Relaxed crystal structures

CrIrPt2 (P4/mmm), relaxed in r2SCAN:
{"group": "P4/mmm", "cell": {"a": 3.851, "c": 3.887}, "sites": [["Cr", "1a", 0, 0, 0], ["Ir", "1c", 0.5, 0.5, 0], ["Pt", "2e", 0, 0.5, 0.5]]}
